Relaxed structures: Cmcm SnSe(010) on Fm-3m Na2Te(111)

6 cells of SnSe(010) on 5 of Na2Te(111), with [100] along [1-21]; the film is strained by +4.0% and +0.7% in the plane and −0.8% along its normal. The learned potential PET-MAD placed the film on the substrate, for up to three pairs of terminations. DFT then relaxed up to 6 Å on each side of the interface, with the rest of the substrate held and the rest of the film rigid, and the same atoms of each slab alone.

The interface (50 Na, 48 Se, 48 Sn and 25 Te atoms), relaxed in r2SCAN+rVV10:
171
Lattice="0 8.8469 0 -12.7694 -4.4234 0 0 0 56" pbc="T T F"
Na -10.213 -2.946 7.169
Na -12.767 1.477 7.169
Na -7.659 1.477 7.169
Na -2.552 1.477 7.169
Na -5.106 5.901 7.169
Te -12.765 -1.472 8.038
Te -7.657 -1.472 8.038
Te -10.211 2.951 8.038
Te -5.104 2.951 8.038
Te -2.55 7.375 8.038
Na -12.762 -4.418 9.138
Na -10.208 0.006 9.138
Na -5.101 0.006 9.138
Na -7.655 4.429 9.138
Na -2.547 4.429 9.138
Na -7.666 -1.478 11.201
Na -10.22 2.946 11.201
Na -5.112 2.945 11.201
Na -0.004 2.945 11.201
Na -2.558 7.369 11.201
Te -10.216 0 12.249
Te -5.108 0 12.249
Te 0 0 12.249
Te -7.662 4.424 12.249
Te -2.554 4.423 12.249
Na -10.216 -2.949 13.292
Na -7.662 1.474 13.292
Na -2.554 1.474 13.292
Na -5.108 5.898 13.292
Na 0 5.898 13.292
Na -10.216 0 15.377
Na -5.108 0 15.377
Na 0 0 15.377
Na -7.662 4.424 15.377
Na -2.554 4.423 15.377
Te -10.216 -2.949 16.42
Te -7.662 1.474 16.42
Te -2.554 1.474 16.42
Te -5.108 5.898 16.42
Te 0 5.898 16.42
Na -7.662 -1.474 17.462
Na -10.216 2.949 17.462
Na -5.108 2.949 17.462
Na 0 2.949 17.462
Na -2.554 7.372 17.462
Na -10.216 -2.949 19.547
Na -7.662 1.474 19.547
Na -2.554 1.474 19.547
Na -5.108 5.898 19.547
Na 0 5.898 19.547
Te -7.662 -1.474 20.59
Te -10.216 2.949 20.59
Te -5.108 2.949 20.59
Te 0 2.949 20.59
Te -2.554 7.372 20.59
Na -10.216 0.003 21.625
Na -5.112 0.001 21.626
Na -0.002 -0.001 21.635
Na -7.659 4.423 21.634
Na -2.551 4.424 21.625
Na -7.659 -1.48 23.714
Na -0.003 2.942 23.715
Na -10.217 2.989 23.711
Na -5.113 2.967 23.709
Na -2.549 7.395 23.709
Te -10.218 0.016 24.794
Te -5.128 0.008 24.772
Te -0.011 0.018 24.762
Te -7.649 4.439 24.762
Te -2.536 4.432 24.776
Na -10.21 -2.908 25.741
Na -12.758 1.519 25.729
Na -7.679 1.516 25.733
Na -2.605 1.51 25.753
Na -5.06 5.932 25.753
Sn -1.674 -0.261 28.325
Sn -10.268 -0.22 28.321
Sn -5.933 -0.221 28.316
Sn -10.28 4.12 28.33
Sn -6.108 4.172 28.321
Sn -1.835 4.203 28.316
Se -12.405 -2.119 28.432
Se -8.132 -2.12 28.436
Se -3.912 2.302 28.488
Se -3.857 6.726 28.5
Se -12.385 2.287 28.571
Se -8.157 2.291 28.566
Se -1.735 0.081 31.006
Se -10.273 4.51 30.981
Se -6.037 4.504 31.011
Sn -12.39 -2.465 31.15
Se -10.267 0.053 31.112
Se -5.992 0.062 31.067
Se -1.776 4.483 31.074
Sn -8.157 -2.469 31.153
Sn -3.867 1.909 31.212
Sn -3.905 6.325 31.225
Sn -12.408 1.852 31.31
Sn -8.13 1.857 31.303
Sn -10.27 -2.018 34.196
Sn -6.013 -2.018 34.196
Sn -10.27 2.406 34.196
Sn -6.013 2.406 34.196
Sn -1.757 2.406 34.196
Sn -1.757 6.829 34.196
Se -12.404 -4.227 34.396
Se -12.404 0.196 34.396
Se -8.148 0.196 34.396
Se -3.891 0.196 34.396
Se -8.148 4.62 34.396
Se -3.891 4.62 34.396
Se -10.275 -2.014 36.881
Se -6.018 -2.014 36.881
Se -10.275 2.41 36.881
Se -6.018 2.409 36.881
Se -1.762 2.409 36.881
Se -1.762 6.833 36.881
Sn -12.4 -4.226 37.08
Sn -12.4 0.198 37.08
Sn -8.143 0.198 37.08
Sn -3.887 0.198 37.08
Sn -8.143 4.621 37.08
Sn -3.887 4.621 37.08
Sn -10.27 0.194 40.019
Sn -6.013 0.194 40.019
Sn -1.757 0.194 40.019
Sn -10.27 4.617 40.019
Sn -6.013 4.617 40.019
Sn -1.757 4.617 40.019
Se -12.404 -2.016 40.218
Se -8.148 -2.016 40.218
Se -12.404 2.408 40.218
Se -8.148 2.408 40.218
Se -3.891 2.408 40.218
Se -3.891 6.831 40.218
Se -10.275 0.198 42.703
Se -6.018 0.198 42.703
Se -1.762 0.198 42.703
Se -10.275 4.621 42.703
Se -6.018 4.621 42.703
Se -1.762 4.621 42.703
Sn -12.4 -2.014 42.903
Sn -8.143 -2.014 42.903
Sn -12.4 2.41 42.903
Sn -8.143 2.41 42.903
Sn -3.887 2.41 42.903
Sn -3.887 6.833 42.903
Sn -10.293 -2.568 45.884
Sn -10.293 1.856 45.884
Sn -6.037 1.856 45.884
Sn -1.781 1.856 45.884
Sn -6.037 6.279 45.884
Sn -1.781 6.279 45.884
Se -12.425 0.013 46.132
Se -8.169 0.013 46.132
Se -3.913 0.013 46.132
Se -12.425 4.437 46.132
Se -8.169 4.437 46.132
Se -3.913 4.437 46.132
Se -10.303 -2.181 48.572
Se -10.303 2.243 48.572
Se -6.047 2.242 48.572
Se -1.79 2.243 48.572
Se -6.047 6.666 48.572
Se -1.79 6.666 48.572
Sn -12.428 -0.333 48.824
Sn -8.171 -0.333 48.824
Sn -3.914 -0.333 48.824
Sn -12.428 4.09 48.824
Sn -8.171 4.09 48.824
Sn -3.914 4.09 48.824

The strained slab of Cmcm SnSe(010) alone (48 Se and 48 Sn atoms), relaxed in r2SCAN+rVV10:
96
Lattice="0 8.8469 0 -12.7694 -4.4234 0 0 0 33.6" pbc="T T F"
Sn -10.257 0.792 6.561
Sn -6.001 0.792 6.559
Sn -1.744 0.792 6.56
Sn -10.257 5.216 6.562
Sn -6.001 5.216 6.56
Sn -1.744 5.216 6.559
Se -12.389 -1.78 6.799
Se -8.132 -1.78 6.798
Se -12.389 2.643 6.798
Se -8.132 2.643 6.799
Se -3.875 2.643 6.797
Se -3.876 7.067 6.798
Se -10.26 0.44 9.236
Se -6.003 0.44 9.234
Se -1.747 0.439 9.234
Se -10.26 4.863 9.236
Se -6.003 4.863 9.235
Se -1.747 4.863 9.234
Sn -12.385 -1.402 9.482
Sn -8.129 -1.402 9.481
Sn -12.385 3.021 9.481
Sn -8.129 3.022 9.482
Sn -3.872 3.021 9.48
Sn -3.872 7.445 9.48
Sn -10.254 -1.916 12.439
Sn -5.997 -1.916 12.439
Sn -10.254 2.507 12.439
Sn -5.997 2.507 12.439
Sn -1.741 2.507 12.439
Sn -1.741 6.931 12.439
Se -12.388 -4.126 12.638
Se -12.388 0.298 12.638
Se -8.132 0.298 12.638
Se -3.875 0.297 12.638
Se -8.132 4.721 12.638
Se -3.875 4.721 12.638
Se -10.259 -1.913 15.123
Se -6.003 -1.913 15.123
Se -10.259 2.511 15.123
Se -6.003 2.511 15.123
Se -1.746 2.511 15.123
Se -1.746 6.934 15.123
Sn -12.384 -4.124 15.323
Sn -12.384 0.299 15.323
Sn -8.127 0.299 15.323
Sn -3.871 0.299 15.323
Sn -8.127 4.723 15.323
Sn -3.871 4.723 15.323
Sn -10.254 0.295 18.262
Sn -5.997 0.295 18.262
Sn -1.741 0.295 18.262
Sn -10.254 4.719 18.262
Sn -5.997 4.719 18.262
Sn -1.741 4.719 18.262
Se -12.388 -1.914 18.461
Se -8.132 -1.914 18.461
Se -12.388 2.509 18.461
Se -8.132 2.509 18.461
Se -3.875 2.509 18.461
Se -3.875 6.933 18.461
Se -10.259 0.299 20.946
Se -6.003 0.299 20.946
Se -1.746 0.299 20.946
Se -10.259 4.723 20.946
Se -6.003 4.723 20.946
Se -1.746 4.722 20.946
Sn -12.384 -1.913 21.146
Sn -8.127 -1.913 21.146
Sn -12.384 2.511 21.146
Sn -8.127 2.511 21.146
Sn -3.871 2.511 21.146
Sn -3.871 6.934 21.146
Sn -10.277 -2.467 24.127
Sn -10.277 1.957 24.127
Sn -6.021 1.957 24.127
Sn -1.765 1.957 24.127
Sn -6.021 6.38 24.127
Sn -1.765 6.38 24.127
Se -12.41 0.114 24.375
Se -8.153 0.114 24.375
Se -3.897 0.114 24.375
Se -12.41 4.538 24.375
Se -8.153 4.538 24.375
Se -3.897 4.538 24.375
Se -10.287 -2.08 26.815
Se -6.031 -2.08 26.815
Se -10.287 2.344 26.815
Se -6.031 2.344 26.815
Se -1.775 2.344 26.815
Se -1.775 6.767 26.815
Sn -12.412 -0.232 27.067
Sn -8.155 -0.232 27.067
Sn -3.899 -0.232 27.067
Sn -12.412 4.191 27.067
Sn -8.155 4.191 27.067
Sn -3.899 4.191 27.067
